Relaxed structures from a DFT study of an O vacancy in amorphous In-Ga-Zn oxide (In:Ga:Zn = 1:3:2)

They can include metastable forms and reference structures, such as a clean host or a free molecule. Learned potentials proposed many of the starting structures, and made any amorphous part.

A periodic cell (Ga36In12O95Zn24, charge +2), relaxed in HSE06:
167
Lattice="12.8947 0 0 0 12.8947 0 0 0 12.8947" pbc="T T T"
O 11.563 0.186 0.169
O 9.635 2.927 0.229
Ga 10.636 4.471 0.245
O 6.615 10.031 0.17
O 9.337 10.68 0.222
O 11.151 8.433 0.344
O 6.181 6.912 0.412
O 3.236 7.378 0.603
O 6.367 12.697 0.574
Zn 3.419 3.128 0.731
O 7.063 2.918 0.761
O 12.197 3.717 0.905
Ga 0.691 4.914 0.908
In 5.05 8.535 1.006
O 4.142 10.419 1.1
Zn 2.33 11.248 1.171
In 6.637 5.006 1.344
O 0.9 9.734 1.254
Ga 7.69 11.459 1.35
Ga 6.166 1.399 1.413
O 10.279 5.739 1.538
O 8.97 0.039 1.647
O 0.302 6.598 1.573
O 2.224 4.36 1.686
Ga 11.479 7.124 1.679
Zn 1.796 7.924 1.698
Ga 10.076 9.636 1.658
Ga 10.759 12.586 1.784
O 0.793 1.524 1.883
O 4.529 2.045 1.956
Zn 8.795 2.018 2.004
O 11.298 10.9 2.249
O 8.398 9.891 2.44
O 5.051 4.664 2.708
O 2.94 12.354 2.662
In 12.14 2.541 2.827
Zn 4.646 11.538 2.811
O 11.079 8.377 2.934
O 7.116 1.539 3.015
O 7.835 5.437 2.997
O 4.742 7.882 3.013
Zn 2.217 1.145 3.129
O 6.547 11.599 3.128
O 9.997 3.179 3.185
Ga 9.597 5.02 3.168
O 11.247 0.63 3.296
In 12.858 9.888 3.261
Ga 1.891 4.287 3.481
Ga 4.686 3.006 3.556
O 0.066 4.302 3.636
Ga 4.409 6.167 3.553
O 1.669 8.601 3.605
O 2.862 2.846 4.026
O 2.615 5.889 3.992
Ga 7.668 10.295 4.082
Zn 3.718 8.95 4.248
O 0.783 11.599 4.191
Ga 7.271 0.306 4.343
O 10.595 5.816 4.467
Ga 12.47 0.059 4.565
O 0.384 1.668 4.594
O 3.979 10.77 4.663
O 8.539 11.831 4.747
Zn 7.178 5.709 4.804
Ga 1.672 7.229 4.894
In 10.918 7.809 5.043
O 5.464 2.505 5.101
Ga 2.406 11.632 5.133
Zn 9.55 2.848 5.192
Ga 12.25 4.966 5.244
O 5.259 5.85 5.162
O 9.151 9.158 5.24
O 11.839 9.697 5.175
O 0.001 6.785 5.352
O 6.592 9.608 5.477
O 2.726 0.447 5.676
O 8.189 1.507 5.653
O 8.365 4.346 5.673
In 10.134 10.957 5.678
O 3.197 7.823 5.798
O 6.088 12.74 5.845
O 11.053 3.722 6.108
O 11.745 12.224 6.117
In 1.458 2.274 6.227
Zn 6.935 3.172 6.167
Zn 5.318 10.908 6.152
O 7.766 6.798 6.271
In 4.479 1.214 6.437
O 0.752 4.314 6.382
Ga 7.799 8.556 6.415
Ga 4.406 6.643 6.547
Zn 12.882 10.426 6.615
O 1.849 10.576 6.618
Zn 9.343 5.699 6.767
O 10.693 7.155 7.032
O 3.245 2.774 7.071
In 7.758 0.162 7.2
O 9.413 11.714 7.564
O 0.052 1.716 7.701
Ga 11.621 2.992 7.689
Zn 11.166 0.049 7.838
O 4.304 11.081 7.826
O 6.278 3.777 7.901
O 3.396 5.751 7.873
O 5.549 7.162 7.938
Zn 0.746 5.246 8.017
O 10.294 1.756 8.125
O 8.32 8.95 8.168
Ga 2.768 10.132 8.155
O 12.277 9.605 8.293
Ga 3.269 4.009 8.356
Zn 6.767 5.6 8.386
Ga 11.785 7.788 8.359
O 5.102 0.933 8.465
O 6.894 11.568 8.538
O 7.651 1.418 8.821
O 8.696 5.897 8.824
Ga 8.464 10.683 8.819
O 0.372 6.862 8.866
O 3.044 8.5 8.877
O 11.761 4.302 8.992
Ga 6.098 2.406 9.143
Ga 5.211 12.075 9.09
Ga 4.177 7.045 9.175
O 1.67 3.882 9.325
Ga 8.889 7.663 9.391
O 12.023 12.343 9.445
Zn 0.319 1.02 9.515
Ga 9.235 1.761 9.611
Ga 12.783 10.701 9.7
O 1.754 10.764 9.658
O 2.173 0.654 9.813
O 4.299 3.337 9.751
Zn 10.079 4.911 9.841
O 10.656 7.681 9.835
Zn 1.645 7.738 10.084
O 5.92 5.863 10.34
Zn 2.795 2.312 10.484
O 9.208 3.334 10.534
O 9.09 10.539 10.463
O 3.224 6.623 10.644
In 0.142 4.129 10.739
O 4.452 11.774 10.769
Ga 2.587 12.057 10.762
O 6.486 2.931 10.944
O 9.649 0.65 10.986
Ga 5.231 4.291 11.037
O 7.966 7.911 10.974
O 12.591 2.111 11.179
Zn 11.631 7.213 11.416
O 12.123 10.557 11.422
O 11.236 5.276 11.571
O 0.454 8.075 11.552
In 10.414 11.741 11.565
Ga 7.009 6.567 11.699
Zn 8.1 9.635 11.894
Ga 8.021 3.306 12.009
Zn 10.825 1.757 12.056
O 1.33 5.202 12.104
O 2.427 2.226 12.307
Ga 3.056 5.982 12.331
O 7.89 5.121 12.449
O 1.795 12.115 12.407
O 4.354 4.626 12.586
Zn 5.24 11.376 12.551
Ga 12.766 9.393 12.662
In 0.793 1.046 12.804

A periodic cell (Ga36In12O95Zn24, charge +2), relaxed in r2SCAN:
167
Lattice="12.8947 0 0 0 12.8947 0 0 0 12.8947" pbc="T T T"
O 11.635 8.101 0.107
O 6.754 10.105 0.149
O 9.744 10.379 0.063
O 9.826 2.787 0.218
Ga 10.707 4.433 0.28
O 6.417 6.906 0.446
O 6.818 2.96 0.538
Zn 3.566 3.327 0.631
O 6.297 12.727 0.577
Ga 0.816 4.925 0.844
O 3.407 7.443 0.769
O 12.318 3.738 0.881
In 5.233 8.521 1.019
O 4.193 10.362 1.095
Zn 2.324 11.103 1.098
O 0.937 9.65 1.198
Ga 6.204 1.422 1.422
Ga 7.547 11.47 1.394
In 6.721 5.024 1.456
O 8.97 12.784 1.465
O 10.388 5.737 1.558
Ga 11.667 7.055 1.647
Ga 10.79 12.48 1.561
O 2.23 4.246 1.722
O 0.503 6.537 1.724
Ga 10.048 9.655 1.72
Zn 1.943 7.965 1.827
O 0.761 1.371 1.918
O 4.508 1.983 1.97
O 8.359 9.881 2.39
O 11.24 10.911 2.352
Zn 9.127 1.656 2.457
O 2.83 12.196 2.744
In 12.185 2.587 2.791
O 5.116 4.624 2.762
O 10.98 8.334 2.781
Zn 4.599 11.458 2.766
Zn 2.387 1.166 2.894
O 7.233 1.514 3.006
O 6.458 11.464 3.019
O 11.105 0.646 3.067
O 10.146 3.193 3.057
Ga 9.74 4.967 3.147
O 5.129 7.756 3.068
O 7.926 5.233 3.198
In 12.772 9.806 3.206
Ga 4.602 2.982 3.514
Ga 1.898 4.345 3.498
O 1.55 8.616 3.631
Ga 4.552 6.124 3.66
O 0.1 4.319 3.773
O 2.796 2.815 4.016
O 2.745 5.909 3.993
Ga 7.629 10.357 4.034
O 0.596 11.567 4.108
Ga 12.297 0.047 4.406
O 10.758 5.908 4.372
Ga 7.271 0.49 4.534
Zn 4.555 8.902 4.471
O 4.015 10.713 4.595
O 8.487 11.951 4.555
O 12.885 1.725 4.681
Ga 2.355 11.56 4.761
Ga 1.855 7.329 4.876
Zn 7.344 5.627 4.98
In 10.516 7.897 5.002
O 5.4 2.458 5.052
O 11.654 9.669 5.111
O 8.981 9.43 5.222
Ga 12.169 5.024 5.297
O 5.36 5.722 5.345
O 6.425 9.476 5.399
O 2.545 0.365 5.478
O 0.405 6.593 5.681
O 3.446 7.886 5.715
In 10.019 11.182 5.681
O 5.961 12.664 5.721
O 8.405 6.967 5.813
O 8.048 1.416 5.959
Zn 5.234 10.925 6.143
O 11.709 12.283 6.094
In 1.257 2.066 6.217
Zn 5.911 3.806 6.248
In 4.286 1.094 6.273
O 10.596 4.124 6.408
Ga 7.748 8.558 6.367
Zn 12.858 10.441 6.392
O 1.85 10.538 6.384
Zn 9.011 2.916 6.518
O 0.275 4.053 6.649
O 7.685 4.456 6.689
Ga 4.336 6.616 6.698
O 3.029 2.604 7.035
Zn 9.534 5.733 6.999
O 10.864 7.213 6.967
O 2.997 5.551 7.322
Zn 1.071 5.728 7.361
In 7.208 0.244 7.5
O 9.309 11.893 7.577
Ga 11.701 3.204 7.687
O 12.755 1.625 7.794
O 4.408 10.762 7.85
Zn 11.129 0.216 7.852
Ga 2.721 10.048 7.912
O 5.618 6.972 7.969
O 5.204 0.951 8.096
O 10.124 1.987 8.071
O 5.279 3.961 8.126
O 8.288 8.936 8.113
O 12.559 9.532 8.131
Ga 3.319 3.976 8.17
Ga 11.939 7.779 8.311
Zn 6.867 5.432 8.476
O 3.092 8.35 8.576
Ga 8.553 10.711 8.771
O 6.895 11.472 8.754
O 8.792 5.957 8.864
O 0.414 6.676 8.883
O 7.461 1.703 9
Ga 5.751 2.363 9.103
O 11.679 4.197 9.217
Ga 8.989 7.744 9.366
Ga 4.687 7.756 9.415
Ga 0.05 10.649 9.542
Ga 5.359 10.732 9.451
O 1.896 10.77 9.472
O 12.017 12.253 9.463
Zn 0.352 1 9.591
O 2.218 3.807 9.623
Ga 9.152 1.813 9.652
O 10.773 7.852 9.732
Zn 1.775 7.65 9.787
O 2.219 0.677 9.86
Zn 10.019 4.831 9.993
O 5.663 9.069 10.159
O 9.232 10.415 10.381
O 6.448 5.595 10.475
O 3.789 6.448 10.477
Zn 3.004 2.259 10.632
O 4.875 3.002 10.568
O 8.822 3.384 10.572
In 0.344 4.234 10.56
Ga 2.672 12.018 10.687
O 9.809 0.604 10.827
O 4.478 11.636 10.815
Ga 4.838 4.835 10.955
O 12.743 2.155 11.188
O 8.536 7.732 11.209
O 12.385 10.188 11.227
In 10.705 11.578 11.368
Zn 10.811 7.27 11.534
O 11.072 5.323 11.604
O 1.605 8.027 11.625
Ga 7.373 6.453 11.827
Zn 8.239 9.629 11.902
Zn 10.975 1.676 11.957
O 1.355 5.309 12.028
Ga 2.878 6.478 12.194
Ga 8.223 3.3 12.296
Ga 0.295 9.05 12.436
O 1.866 12.041 12.352
O 2.617 2.107 12.461
O 4.192 4.948 12.633
Zn 5.23 11.351 12.563
In 0.916 1.01 12.791
O 8.238 5.097 12.783
O 11.672 0.02 12.879

A periodic cell (Ga36In12O95Zn24, charge +2), relaxed in HSE06:
167
Lattice="12.8947 0 0 0 12.8947 0 0 0 12.8947" pbc="T T T"
O 11.652 8.095 0.09
O 9.764 10.361 0.073
O 9.85 2.81 0.195
O 6.759 10.102 0.169
Ga 10.726 4.443 0.281
O 6.406 6.9 0.456
O 6.865 2.97 0.557
Zn 3.574 3.319 0.633
O 6.319 12.732 0.586
O 3.4 7.46 0.74
Ga 0.825 4.931 0.832
O 12.33 3.749 0.882
In 5.221 8.512 1.022
O 4.204 10.361 1.098
Zn 2.332 11.104 1.102
O 0.936 9.655 1.192
Ga 6.246 1.43 1.421
Ga 7.543 11.467 1.412
In 6.76 5.031 1.474
O 8.979 12.765 1.483
O 10.404 5.735 1.566
Ga 11.669 7.065 1.63
Ga 10.795 12.473 1.562
O 2.232 4.256 1.712
O 0.497 6.533 1.713
Ga 10.049 9.667 1.74
Zn 1.93 7.962 1.807
O 0.741 1.365 1.905
O 4.563 2.009 1.933
O 8.365 9.885 2.407
O 11.253 10.913 2.362
Zn 9.147 1.625 2.516
In 12.191 2.588 2.778
O 5.146 4.631 2.76
O 10.988 8.337 2.772
Zn 4.592 11.449 2.774
O 2.818 12.189 2.764
Zn 2.278 1.129 3.019
O 7.253 1.494 3.026
O 6.456 11.456 3.029
O 11.105 0.647 3.07
O 10.168 3.193 3.054
O 5.116 7.752 3.062
Ga 9.761 4.964 3.151
O 7.951 5.232 3.207
In 12.778 9.806 3.206
Ga 4.612 2.977 3.482
Ga 1.904 4.337 3.483
O 1.534 8.6 3.619
Ga 4.554 6.117 3.651
O 0.11 4.293 3.78
O 2.815 2.818 3.987
O 2.751 5.898 3.978
Ga 7.629 10.36 4.042
O 0.595 11.553 4.124
Ga 12.292 0.035 4.4
O 10.762 5.907 4.386
Zn 4.57 8.888 4.487
Ga 7.269 0.484 4.557
O 0.079 1.684 4.627
O 4.013 10.696 4.602
O 8.481 11.945 4.582
Ga 2.36 11.55 4.77
Ga 1.859 7.314 4.853
O 5.388 2.465 5.038
Zn 7.349 5.635 4.985
In 10.528 7.902 4.995
O 11.654 9.669 5.102
O 8.994 9.427 5.223
Ga 12.179 5.022 5.291
O 5.358 5.722 5.338
O 6.441 9.479 5.408
O 2.553 0.37 5.455
O 0.415 6.576 5.659
O 3.442 7.863 5.701
In 10.012 11.176 5.694
O 5.947 12.671 5.726
O 8.402 6.973 5.821
O 8.039 1.404 5.986
Zn 5.234 10.926 6.142
O 11.684 12.296 6.075
In 4.278 1.115 6.25
In 1.229 2.06 6.236
Zn 5.891 3.814 6.239
O 10.586 4.125 6.431
Ga 7.768 8.568 6.371
Zn 12.857 10.449 6.382
O 1.85 10.556 6.396
Zn 8.99 2.919 6.554
O 0.257 4.047 6.65
O 7.667 4.455 6.689
Ga 4.325 6.599 6.69
O 3.004 2.6 7.015
Zn 9.546 5.751 6.996
O 10.865 7.24 6.953
O 2.987 5.539 7.313
Zn 1.061 5.737 7.354
In 7.177 0.247 7.508
O 9.323 11.871 7.584
Ga 11.689 3.214 7.705
O 12.738 1.63 7.791
Zn 11.107 0.213 7.858
Ga 2.719 10.065 7.922
O 4.405 10.772 7.852
O 5.595 6.96 7.965
O 5.194 0.979 8.069
O 10.114 1.993 8.095
O 5.26 3.951 8.118
O 8.287 8.939 8.121
O 12.531 9.569 8.128
Ga 3.31 3.964 8.151
Ga 11.921 7.817 8.302
Zn 6.867 5.441 8.473
O 3.084 8.367 8.572
O 6.892 11.469 8.738
O 0.405 6.728 8.838
Ga 8.551 10.714 8.781
O 8.801 5.957 8.861
O 7.444 1.676 9.023
Ga 5.747 2.367 9.099
O 11.71 4.184 9.248
Ga 8.976 7.738 9.372
Ga 4.671 7.76 9.4
Ga 5.357 10.734 9.447
Ga 0.042 10.665 9.543
O 1.888 10.776 9.478
O 12.018 12.263 9.46
Zn 0.361 0.982 9.583
O 2.224 3.787 9.609
Ga 9.135 1.8 9.668
O 10.757 7.876 9.724
Zn 1.765 7.657 9.779
O 2.228 0.667 9.861
Zn 10.027 4.814 9.998
O 5.649 9.07 10.136
O 9.213 10.451 10.399
O 6.439 5.598 10.477
O 3.784 6.453 10.462
Zn 3.024 2.245 10.628
O 4.882 3.008 10.561
O 8.808 3.378 10.567
In 0.378 4.167 10.576
Ga 2.68 12.013 10.692
O 9.815 0.598 10.83
O 4.483 11.63 10.818
Ga 4.83 4.84 10.943
O 12.757 2.129 11.196
O 8.505 7.739 11.199
O 12.385 10.205 11.227
In 10.698 11.575 11.383
Zn 10.831 7.269 11.515
O 11.044 5.335 11.609
O 1.594 8.03 11.616
Ga 7.355 6.459 11.83
Zn 8.248 9.628 11.92
Zn 10.98 1.661 11.964
O 1.332 5.319 12.01
Ga 2.875 6.475 12.177
Ga 8.245 3.322 12.299
O 2.588 2.143 12.444
Ga 0.296 9.06 12.429
O 1.884 12.056 12.358
O 4.151 4.951 12.6
Zn 5.25 11.356 12.57
In 0.937 1.009 12.796
O 8.23 5.115 12.783
O 11.667 0.006 12.882

A periodic cell (Ga36In12O95Zn24), relaxed in r2SCAN:
167
Lattice="12.8947 0 0 0 12.8947 0 0 0 12.8947" pbc="T T T"
O 9.677 2.93 0.035
Ga 10.668 4.506 0.115
O 6.421 9.935 0.165
O 11.072 0.078 0.331
Zn 3.392 3.24 0.543
O 6.262 6.902 0.546
O 10.943 8.733 0.522
O 6.26 12.602 0.603
O 9.141 11.094 0.707
O 7.131 2.751 0.825
Ga 0.707 5.042 0.777
O 3.224 7.479 0.788
O 12.222 3.834 0.873
In 5.047 8.49 1.163
O 0.656 9.809 1.28
O 4.027 10.387 1.308
Ga 5.977 1.34 1.368
O 10.217 5.773 1.432
O 0.169 6.718 1.381
Ga 7.348 11.127 1.353
Zn 2.17 11.191 1.366
In 6.642 4.973 1.458
O 2.235 4.445 1.574
Ga 11.336 7.219 1.581
O 0.922 1.625 1.695
O 4.326 2.069 1.742
Zn 1.667 8.015 1.702
Zn 8.867 2.293 1.778
Ga 9.856 9.652 1.87
Ga 10.351 12.568 1.974
O 8.67 0.453 2.373
O 8.113 9.568 2.513
In 12.233 2.587 2.75
O 5.196 4.522 2.921
O 10.804 10.959 2.878
Zn 4.584 11.524 2.938
O 2.834 12.301 2.92
Zn 2.25 1.228 3.044
O 10.032 3.237 3.035
O 10.868 8.283 3.018
Ga 9.723 5.063 3.112
O 7.914 5.328 3.125
O 5.032 7.768 3.148
O 6.492 11.453 3.081
O 11.311 0.714 3.207
O 6.267 1.473 3.22
In 12.617 9.764 3.343
Ga 2.092 4.296 3.381
O 0.272 4.298 3.621
O 1.383 8.481 3.572
Ga 4.851 2.739 3.656
Ga 4.617 6.07 3.766
Ga 7.582 0.394 3.943
O 2.976 2.822 4.01
O 2.792 5.88 4.007
Ga 7.531 10.195 4.172
O 0.685 11.46 4.154
Ga 12.503 0.046 4.426
O 0.607 1.559 4.418
O 10.805 5.776 4.418
Zn 4.5 8.895 4.585
O 4.036 10.733 4.732
Ga 1.813 7.262 4.859
O 8.306 11.805 4.872
Zn 7.327 5.615 4.977
Ga 2.397 11.628 4.961
Zn 9.551 2.82 5.108
In 10.46 7.744 5.099
Ga 12.364 4.868 5.215
O 8.948 9.314 5.266
O 11.696 9.526 5.284
O 8.174 1.496 5.398
O 5.447 6.011 5.413
O 5.235 2.675 5.507
In 10.138 11.014 5.493
O 11.296 3.275 5.588
O 6.377 9.45 5.58
O 2.717 0.353 5.799
O 0.432 6.51 5.756
O 3.31 7.93 5.775
O 8.396 4.239 5.976
O 8.344 6.895 5.972
O 11.733 12.245 5.976
O 5.93 12.745 6.06
In 1.468 2.153 6.219
Zn 6.917 3.098 6.182
Zn 5.242 10.98 6.314
Ga 7.75 8.496 6.523
Zn 12.838 10.422 6.543
O 1.805 10.593 6.537
O 0.517 4.062 6.657
Ga 4.343 6.759 6.745
In 4.415 1.087 6.766
In 7.767 0.051 6.982
O 10.785 7.164 7.032
Zn 9.554 5.519 7.104
Ga 11.697 3.065 7.416
O 3.169 5.538 7.442
O 3.07 2.569 7.45
Zn 1.146 5.669 7.547
O 9.424 11.681 7.514
Zn 11.287 0.123 7.705
O 0.015 1.623 7.677
O 10.327 1.767 7.959
Ga 3.979 4.022 8.013
O 4.234 11.023 7.981
O 5.912 3.892 8.079
O 5.57 7.172 8.062
Ga 2.628 10.121 8.088
O 10.946 4.546 8.178
O 8.352 8.91 8.24
Ga 11.881 7.796 8.302
O 12.364 9.594 8.253
O 7.684 1.55 8.459
Zn 6.732 5.642 8.638
O 6.897 11.531 8.57
O 3.096 8.456 8.666
Ga 8.514 10.694 8.817
O 4.889 1.195 8.912
O 8.603 5.961 8.896
O 0.436 6.817 8.971
Ga 6.247 2.35 9.223
O 12.038 12.314 9.302
Ga 9.273 1.741 9.425
Ga 5.352 11.017 9.44
Zn 0.261 1.028 9.53
Ga 9.026 7.651 9.514
Ga 4.672 7.881 9.581
O 1.684 10.569 9.736
Ga 12.676 10.681 9.714
Zn 10.061 4.769 9.837
O 10.805 7.76 9.821
O 2.072 0.482 9.907
O 3.764 3.852 9.862
Zn 3.399 1.829 10.056
Zn 1.797 7.826 10.061
O 5.716 9.315 10.147
O 8.893 3.298 10.339
In 1.229 3.852 10.485
O 6.01 5.922 10.488
O 8.808 10.546 10.596
O 9.599 0.645 10.849
O 3.505 7.093 10.803
Ga 2.53 11.871 10.796
Zn 12.155 6.779 10.94
O 4.376 11.661 10.905
O 6.281 2.955 10.99
Ga 5.076 4.41 11.009
O 8.157 7.808 11.138
O 12.618 1.883 11.249
O 11.05 5.308 11.43
Zn 7.317 9.533 11.393
O 11.941 10.627 11.425
O 0.461 8.165 11.507
In 10.127 11.707 11.741
O 2.58 2.433 11.877
Ga 7.127 6.52 11.854
Zn 10.881 1.632 12.011
Ga 7.955 3.253 11.959
O 1.503 5.419 12.035
Ga 3.179 6.204 12.381
O 1.931 12.1 12.534
In 1.091 1.138 12.627
O 7.88 5.004 12.58
Ga 12.555 9.38 12.619
O 4.441 4.801 12.674
Zn 4.953 11.334 12.707

A periodic cell (Ga36In12O95Zn24), relaxed in HSE06:
167
Lattice="12.8947 0 0 0 12.8947 0 0 0 12.8947" pbc="T T T"
O 9.701 2.939 0.031
Ga 10.695 4.506 0.115
O 6.396 9.903 0.161
O 11.038 0.052 0.324
O 10.941 8.725 0.523
Zn 3.423 3.246 0.558
O 6.257 6.896 0.554
O 6.275 12.582 0.6
O 9.111 11.066 0.697
O 7.167 2.734 0.824
Ga 0.724 5.046 0.778
O 3.219 7.486 0.771
O 12.24 3.842 0.883
In 5.032 8.48 1.164
O 0.644 9.811 1.272
O 4.009 10.375 1.293
Ga 7.331 11.077 1.345
Ga 6.026 1.32 1.367
O 10.241 5.772 1.428
O 0.173 6.714 1.375
Zn 2.162 11.194 1.356
In 6.678 4.994 1.478
O 2.238 4.435 1.579
Ga 11.347 7.223 1.584
O 0.925 1.62 1.703
O 4.393 2.081 1.734
Zn 1.656 8.024 1.686
Zn 8.906 2.301 1.77
Ga 9.861 9.651 1.859
Ga 10.37 12.568 1.98
O 8.708 0.47 2.384
O 8.136 9.53 2.514
In 12.253 2.589 2.748
O 10.826 10.954 2.835
O 5.234 4.529 2.919
Zn 4.563 11.49 2.937
O 2.822 12.291 2.928
O 10.055 3.247 3.043
O 10.892 8.288 3.018
O 6.467 11.366 3.043
Zn 2.234 1.213 3.074
Ga 9.754 5.07 3.108
O 7.948 5.343 3.119
O 5.019 7.766 3.14
O 11.343 0.719 3.191
O 6.295 1.437 3.22
In 12.614 9.77 3.346
Ga 2.104 4.282 3.381
Ga 4.876 2.729 3.624
O 0.289 4.276 3.637
O 1.363 8.473 3.564
Ga 4.622 6.066 3.758
Ga 7.649 0.434 3.955
O 3.005 2.812 3.975
O 2.802 5.867 3.998
Ga 7.533 10.192 4.149
O 0.677 11.457 4.172
Ga 12.5 0.043 4.432
O 0.606 1.554 4.447
O 10.825 5.792 4.411
Zn 4.518 8.887 4.6
O 4.021 10.723 4.743
Ga 1.821 7.254 4.838
O 8.304 11.804 4.835
Zn 7.344 5.64 4.964
Ga 2.392 11.627 4.976
Zn 9.55 2.852 5.125
In 10.461 7.757 5.087
Ga 12.376 4.869 5.218
O 8.951 9.328 5.262
O 11.672 9.551 5.277
O 8.201 1.493 5.429
O 5.456 6.019 5.402
O 5.262 2.658 5.473
In 10.111 11.024 5.529
O 11.29 3.304 5.612
O 6.386 9.455 5.575
O 0.458 6.494 5.746
O 2.712 0.352 5.809
O 3.314 7.909 5.762
O 8.383 4.258 5.972
O 8.358 6.919 5.958
O 11.699 12.259 5.968
O 5.925 12.746 6.094
In 1.447 2.144 6.248
Zn 6.913 3.112 6.203
Zn 5.231 10.984 6.314
Ga 7.76 8.514 6.509
Zn 12.825 10.415 6.542
O 1.789 10.604 6.549
In 4.412 1.108 6.736
O 0.513 4.058 6.668
Ga 4.342 6.74 6.733
In 7.744 0.062 7.005
O 10.802 7.174 7.006
Zn 9.557 5.537 7.105
O 3.082 2.587 7.398
Ga 11.695 3.09 7.433
O 3.176 5.53 7.447
Zn 1.153 5.674 7.541
O 9.376 11.681 7.509
Zn 11.31 0.163 7.696
O 0.008 1.646 7.7
O 10.332 1.785 7.983
Ga 3.977 4.015 8.023
O 4.225 11.004 7.985
O 5.91 3.888 8.076
O 5.535 7.164 8.072
Ga 2.606 10.14 8.1
O 10.937 4.561 8.193
O 8.333 8.917 8.236
Ga 11.871 7.798 8.297
O 12.36 9.591 8.258
O 7.682 1.551 8.473
O 6.878 11.547 8.597
Zn 6.712 5.651 8.653
O 3.059 8.474 8.67
Ga 8.483 10.697 8.821
O 4.88 1.218 8.885
O 8.589 5.969 8.886
O 0.419 6.818 8.966
Ga 6.241 2.351 9.226
O 12.053 12.312 9.271
Ga 9.269 1.736 9.436
Ga 5.332 11.023 9.444
Ga 9.002 7.654 9.509
Zn 0.265 1.018 9.553
Ga 4.633 7.907 9.561
O 1.667 10.589 9.744
Ga 12.659 10.684 9.714
Zn 10.041 4.768 9.844
O 10.779 7.763 9.799
O 2.081 0.488 9.912
O 3.779 3.838 9.861
Zn 3.414 1.821 10.08
Zn 1.776 7.817 10.065
O 5.692 9.319 10.137
O 8.895 3.285 10.357
In 1.228 3.867 10.479
O 6.017 5.893 10.503
O 8.784 10.544 10.593
O 9.609 0.625 10.84
O 3.5 7.099 10.793
Ga 2.518 11.879 10.804
Zn 12.123 6.799 10.927
O 4.361 11.66 10.909
O 6.287 2.946 10.992
Ga 5.08 4.394 11.016
O 8.134 7.795 11.13
O 12.629 1.861 11.278
O 11.046 5.312 11.432
Zn 7.295 9.518 11.385
O 11.906 10.626 11.415
O 0.435 8.177 11.503
In 10.089 11.692 11.753
O 2.614 2.422 11.897
Ga 7.114 6.51 11.863
Zn 10.883 1.605 12.014
Ga 7.959 3.252 11.972
O 1.513 5.42 12.04
Ga 3.183 6.209 12.368
O 1.917 12.118 12.535
In 1.12 1.162 12.638
O 7.869 4.999 12.595
Ga 12.537 9.393 12.615
O 4.43 4.811 12.66
Zn 4.951 11.332 12.71
